Relaxed surfaces of LaRhSi (P213)

Miller indices refer to the conventional cell with roughly a = 6.4 Å. A slab's termination, or an adsorbate's site, needn't be the most stable one. Unless it was free, the lattice is the bulk crystal's, which may come from another functional.

A (110) slab with N added as an adsorbate (8 La, 1 N, 8 Rh and 8 Si atoms), relaxed in RPBE with the first 13 atoms held:
25
Lattice="6.4544 0 0 0 9.128 0 0 0 24.5751" pbc="T T F"
La 1.152 0.091 6.96
Si 4.215 8.141 7.55
La 2.337 5.472 7.707
Rh 0.347 2.822 7.904
Rh 6.035 6.893 8.237
Si 5.423 4.667 8.48
Si 2.263 2.291 9.057
Rh 2.752 9.089 9.147
La 5.579 1.237 9.897
Rh 3.734 3.847 9.897
Si 1.043 7.652 9.897
La 4.102 6.846 10.941
La 0.875 4.564 11.134
La 2.19 1.176 12.214
Si 4.218 3.799 12.188
Rh 0.794 7.563 12.25
Rh 5.855 2.2 12.806
Si 5.596 8.981 13.071
Si 2.192 6.441 13.745
Rh 3.441 8.421 13.678
Rh 2.668 4.227 13.915
Si 0.751 3.113 14.545
La 5.509 5.697 14.521
La 4.359 2.119 15.306
N 5.958 3.668 15.657

A (110) slab with N added as an adsorbate (8 La, 1 N, 8 Rh and 8 Si atoms), relaxed in RPBE with the first 13 atoms held:
25
Lattice="6.4544 0 0 0 9.128 0 0 0 24.5751" pbc="T T F"
La 1.152 0.091 6.96
Si 4.215 8.141 7.55
La 2.337 5.472 7.707
Rh 0.347 2.822 7.904
Rh 6.035 6.893 8.237
Si 5.423 4.667 8.48
Si 2.263 2.291 9.057
Rh 2.752 9.089 9.147
La 5.579 1.237 9.897
Rh 3.734 3.847 9.897
Si 1.043 7.652 9.897
La 4.102 6.846 10.941
La 0.875 4.564 11.134
Si 4.248 3.88 12.147
Rh 0.6 7.547 12.176
La 2.282 1.091 12.642
Rh 5.8 2.314 12.939
Si 5.496 9.078 13.03
Si 2.231 6.649 13.578
Rh 2.836 4.438 13.878
La 5.55 5.95 14.392
Rh 3.797 8.231 14.357
Si 0.843 3.219 14.574
N 2.405 2.41 14.773
La 4.464 1.917 15.448

A (110) slab (8 La, 8 Rh and 8 Si atoms), relaxed in RPBE with the first 13 atoms held:
24
Lattice="6.4544 0 0 0 9.128 0 0 0 24.5751" pbc="T T F"
La 1.152 0.091 6.96
Si 4.215 8.141 7.55
La 2.337 5.472 7.707
Rh 0.347 2.822 7.904
Rh 6.035 6.893 8.237
Si 5.423 4.667 8.48
Si 2.263 2.291 9.057
Rh 2.752 9.089 9.147
La 5.579 1.237 9.897
Rh 3.734 3.847 9.897
Si 1.043 7.652 9.897
La 4.102 6.846 10.941
La 0.875 4.564 11.134
La 2.22 1.188 12.198
Si 4.225 3.822 12.188
Rh 0.772 7.512 12.253
Rh 5.896 2.291 12.937
Si 5.643 9.037 13.014
Si 2.277 6.519 13.748
Rh 3.522 8.52 13.783
Rh 2.769 4.303 13.958
La 5.59 5.827 14.337
Si 0.886 3.146 14.613
La 4.353 2.011 15.137
